Relaxed structures from a DFT study of Cu on Zn's site next to Sn on Zn's site in ZnO (P63mc)

They can include metastable forms, forms that only their symmetry keeps from distorting, and reference structures, such as a clean host or a free molecule. Many lattices were held, and may come from another functional. Learned potentials proposed many of the starting structures, and made any amorphous part.

A supercell with the defect (1 Cu, 70 O, 1 Sn and 68 Zn atoms, charge +1), relaxed in r2SCAN:
140
Lattice="0 11.2078 -5.2115 8.0885 -8.4059 -5.2115 -8.0885 -8.4059 -5.2115" pbc="T T T"
O 0 -9.35 -13.676
O 0.01 -3.744 -13.657
Zn -0.046 -7.503 -13.046
Zn -1.612 -4.676 -13.023
Zn 1.627 -4.636 -13.013
Zn -3.195 -1.891 -13.039
Zn 0.009 -1.867 -13.012
Zn 3.226 -1.869 -13.019
O 0.006 -13.043 -11.064
O -1.619 -10.258 -11.057
O 1.62 -10.256 -11.058
O 0.011 -7.468 -11.09
O 3.22 -7.464 -11.07
O -1.602 -4.676 -11.055
O 1.615 -4.688 -11.065
O -3.202 -1.881 -11.062
O 3.216 -1.884 -11.05
O -4.823 0.913 -11.065
O -1.603 0.917 -11.059
O 1.603 0.92 -11.059
O -3.226 -7.467 -11.047
O 0.012 -1.882 -11.046
O 4.804 0.914 -11.047
Sn -6.519 1.845 -10.628
Zn -0.064 -14.859 -10.398
Zn -1.624 -12.117 -10.431
Zn 1.623 -12.113 -10.424
Zn 0.002 -9.333 -10.427
Zn -1.604 -6.54 -10.426
Zn 1.611 -6.544 -10.407
Zn -3.22 -3.757 -10.427
Zn 0.005 -3.742 -10.408
Zn 3.218 -3.738 -10.397
Zn -4.811 -1.032 -10.407
Zn -1.591 -0.946 -10.412
Zn 1.618 -0.935 -10.403
Zn 4.822 -0.948 -10.407
Zn -3.144 1.894 -10.413
Zn 0.013 1.866 -10.413
Zn 3.196 1.864 -10.411
Zn 6.36 1.887 -10.429
O -6.471 1.87 -8.59
O 1.615 -12.15 -8.453
O -1.596 -12.149 -8.456
O 0.006 -9.333 -8.457
O -1.607 -6.531 -8.452
O -6.463 -3.72 -8.46
O -3.226 -3.72 -8.454
O 6.461 -3.721 -8.451
O -4.854 -0.923 -8.453
O -3.248 1.869 -8.458
O 6.462 1.869 -8.456
O -4.855 4.66 -8.459
O -1.637 4.652 -8.454
O 4.865 4.654 -8.452
O -3.202 -9.339 -8.445
O 3.216 -9.338 -8.444
O -4.833 -6.514 -8.447
O 1.616 -6.537 -8.445
O 4.824 -6.503 -8.44
O 0.004 -3.725 -8.44
O 3.218 -3.712 -8.427
O -1.617 -0.928 -8.443
O 1.611 -0.924 -8.431
O 4.832 -0.936 -8.428
O 3.218 1.847 -8.431
O 0.004 1.866 -8.436
O 1.635 4.641 -8.445
Zn -4.818 -10.3 -7.949
Zn -1.59 -10.285 -7.828
Zn 1.612 -10.282 -7.822
Zn 4.834 -10.283 -7.817
Zn -3.221 -7.468 -7.838
Zn 0.003 -7.472 -7.816
Zn 3.234 -7.475 -7.81
Zn -1.612 -4.661 -7.824
Zn 1.611 -4.673 -7.811
Zn -4.845 -4.644 -7.835
Zn 4.84 -4.642 -7.821
Zn -6.47 -1.865 -7.814
Zn -3.227 -1.862 -7.81
Zn 0.002 -1.859 -7.797
Zn 3.208 -1.854 -7.769
Zn 6.454 -1.861 -7.82
Zn -4.83 0.923 -7.806
Zn -1.614 0.937 -7.819
Zn 1.605 0.924 -7.76
Zn 4.841 0.933 -7.811
Zn -3.236 3.734 -7.795
Zn -0.003 3.746 -7.831
Zn 3.247 3.717 -7.828
Zn -1.641 6.53 -7.827
Zn 1.671 6.505 -7.811
O -3.246 -7.476 -5.853
O -6.475 -7.428 -5.853
O -4.856 -4.645 -5.857
O -0.009 -7.479 -5.839
O 3.232 -7.48 -5.833
O 6.48 -7.461 -5.823
O -1.627 -4.669 -5.849
O 1.62 -4.682 -5.842
O 4.861 -4.664 -5.841
O -0.003 -1.862 -5.826
O 3.2 -1.854 -5.777
O -3.241 -1.849 -5.844
O -1.634 0.949 -5.85
O 1.607 0.907 -5.771
O -3.264 3.729 -5.832
O -0.008 3.746 -5.85
O 3.243 3.736 -5.845
O -1.664 6.513 -5.845
O 1.63 6.544 -5.83
O -0.089 9.294 -5.806
Zn -4.785 -6.465 -5.202
Zn -1.612 -6.527 -5.216
Zn 1.61 -6.543 -5.208
Zn 4.835 -6.528 -5.217
Zn 3.232 -3.75 -5.223
Zn -3.226 -3.711 -5.22
Zn 0.002 -3.744 -5.215
Zn -4.853 -0.924 -5.199
Zn -1.623 -0.918 -5.202
Zn 4.85 -0.928 -5.221
Zn -3.246 1.866 -5.199
Zn -0.021 1.88 -5.226
Zn 3.242 1.869 -5.223
Zn -1.639 4.646 -5.215
Zn 1.619 4.654 -5.226
Zn -0.041 7.371 -5.23
Zn 1.57 -0.957 -5.065
O 0.045 -3.901 -3.25
O 3.276 -3.765 -3.236
O -3.26 -3.745 -3.247
O -1.738 -0.805 -3.24
O -0.016 1.917 -3.239
O 1.61 -0.934 -3.033
Cu -0.419 -2.108 -2.877
Zn 1.605 0.985 -2.739
Zn -1.632 1.005 -2.59
Zn 0 3.781 -2.619
